Relaxed structures from a DFT study of these cases:
- rutile TiO2 with 1 Al for Ti and 1 interstitial Li in 8 formula units; lowest arrangement found, stress-free
- anatase TiO2 with 1 Al for Ti and 1 interstitial Li in 8 formula units; lowest arrangement found, stress-free

They can include metastable forms, forms that only their symmetry keeps from distorting, and reference structures, such as a clean host or a free molecule. Many lattices were held, and may come from another functional. Learned potentials proposed many of the starting structures, and made any amorphous part.

A crystal, started in the rutile structure (AlLiTi7O16), loosely relaxed in PBEsol with the lattice free:
{"group": "Cm", "cell": {"a": 9.141, "b": 11.663, "c": 6.522, "beta": 134.16}, "sites": [["Al", "2a", 0.3533, 0.5, 0.4936], ["Li", "2a", 0.1206, 0, 0.5008], ["O", "2a", 0.3504, 0.5, 0.1688], ["O", "2a", 0.3626, 0, 0.1779], ["O", "2a", 0.3731, 0.5, 0.7995], ["O", "2a", 0.3915, 0, 0.8175], ["O", "4b", 0.0592, 0.1181, 0.6638], ["O", "4b", 0.0656, 0.3717, 0.6742], ["O", "4b", 0.1732, 0.1194, 0.3131], ["O", "4b", 0.1735, 0.3759, 0.3087], ["O", "4b", 0.3577, 0.2494, 0.1751], ["O", "4b", 0.3825, 0.2502, 0.8077], ["Ti", "2a", 0.3921, 0, 0.4914], ["Ti", "4b", 0.3838, 0.3762, 0.0042], ["Ti", "4b", 0.3871, 0.2561, 0.5041], ["Ti", "4b", 0.3901, 0.1274, 0.0085]]}

A crystal, started in the rutile structure (1 Al, 1 Li, 16 O and 7 Ti atoms), loosely relaxed in PBEsol with the lattice free:
25
Lattice="4.5358 4.6663 -0.0008 4.5524 -4.6834 -0.0117 -4.5361 0.0015 -5.8339" pbc="T T T"
O 1.38 -3.225 -5.832
O -1.368 -1.428 -5.827
Li 2.272 0.005 -5.838
Ti -0.255 0.113 -5.766
O 1.289 1.534 -5.831
O -1.293 3.162 -5.817
Ti 2.2 -2.257 -4.357
O 0.965 -0.808 -4.412
O 3.575 0.827 -4.428
O -0.953 0.873 -4.277
Ti 2.322 2.277 -4.321
O 0.953 3.82 -4.326
O 1.319 -3.183 -2.918
O 3.228 -1.471 -2.908
Al -0.003 0.015 -2.905
Ti 4.55 -0.005 -2.909
O 1.314 1.482 -2.899
O 3.219 3.211 -2.914
Ti 2.342 -2.397 -1.471
O 0.948 -0.843 -1.535
O 3.58 0.874 -1.489
Ti 2.223 2.404 -1.498
O 3.581 -3.845 -1.414
O 5.509 -0.816 -1.402
Ti 0.248 -0.084 -0.043

A crystal, started in the rutile structure (1 Al, 1 Li, 16 O and 7 Ti atoms), relaxed in PBEsol with the lattice free:
25
Lattice="4.6028 4.7016 -0.0022 4.5544 -4.6522 -0.0031 -4.5752 -0.0253 -5.832" pbc="T T T"
Ti 2.405 -2.181 -4.463
O 0.938 -0.863 -4.431
O -0.949 0.848 -4.437
O 3.645 0.904 -4.434
Ti 2.177 2.278 -4.353
O 0.981 3.831 -4.439
O 1.333 -3.179 -3.014
Ti -0.135 -0.119 -2.994
Ti 4.633 0.139 -2.957
O 3.25 3.2 -2.957
O 3.259 -1.478 -2.941
O 1.356 1.527 -2.901
Li 4.58 -2.319 -1.744
O 3.579 -3.825 -1.528
Ti 2.066 -2.343 -1.491
O 0.91 -0.877 -1.518
O 5.561 -0.803 -1.528
O 3.676 0.925 -1.517
Al 2.447 2.353 -1.49
O 5.899 -3.133 -0.157
O 3.245 -1.484 -0.137
Ti 4.486 -0.075 -0.064
O 3.266 3.226 -0.066
Ti 4.642 -4.521 -0.033
O 5.918 1.503 -0.019

A crystal, started in the rutile structure (1 Al, 1 Li, 16 O and 7 Ti atoms), relaxed in r2SCAN+rVV10 with the lattice free:
25
Lattice="4.5776 4.6866 -0.0018 4.5404 -4.6481 -0.0027 -4.5561 -0.0199 -5.8471" pbc="T T T"
Ti 2.388 -2.193 -4.484
O 0.98 3.829 -4.453
O 0.943 -0.854 -4.441
O -0.955 0.844 -4.447
O 3.619 0.891 -4.447
Ti 2.176 2.278 -4.362
O 1.319 -3.169 -3.022
O 3.256 -1.484 -2.951
Ti -0.12 -0.109 -3.003
Ti 4.595 0.117 -2.965
O 3.239 3.187 -2.957
O 1.341 1.53 -2.904
Li 4.568 -2.32 -1.72
O 3.562 -3.82 -1.532
Ti 2.06 -2.352 -1.498
O 0.917 -0.87 -1.522
O 5.544 -0.805 -1.532
O 3.648 0.918 -1.522
Al 2.434 2.347 -1.496
O 5.874 -3.124 -0.163
O 3.241 -1.49 -0.134
Ti 4.473 -0.068 -0.067
O 3.254 3.212 -0.073
Ti 4.62 -4.534 -0.035
O 5.88 1.499 -0.018

A crystal, started in the rutile structure (1 Al, 1 Li, 16 O and 7 Ti atoms), relaxed in LDA with the lattice free:
25
Lattice="4.5218 4.643 -0.0025 4.5021 -4.6215 -0.0019 -4.5091 -0.0105 -5.7902" pbc="T T T"
Ti 2.345 -2.191 -4.443
O 0.946 -0.839 -4.402
O -0.95 0.846 -4.41
O 3.57 0.87 -4.404
O 0.967 3.798 -4.412
Ti 2.176 2.268 -4.327
O 1.305 -3.148 -3.01
Ti -0.091 -0.073 -2.973
O 3.23 -1.485 -2.914
Ti 4.536 0.075 -2.939
O 1.308 1.518 -2.878
O 3.213 3.165 -2.945
Li 4.521 -2.312 -1.633
O 3.517 -3.803 -1.515
Ti 2.039 -2.351 -1.494
O 0.916 -0.858 -1.511
O 5.499 -0.804 -1.517
O 3.605 0.899 -1.512
Al 2.405 2.335 -1.491
O 5.812 -3.104 -0.154
O 3.214 -1.493 -0.131
Ti 4.429 -0.058 -0.064
O 3.23 3.187 -0.073
Ti 0.064 0.089 -0.031
O 5.807 1.477 -0.016
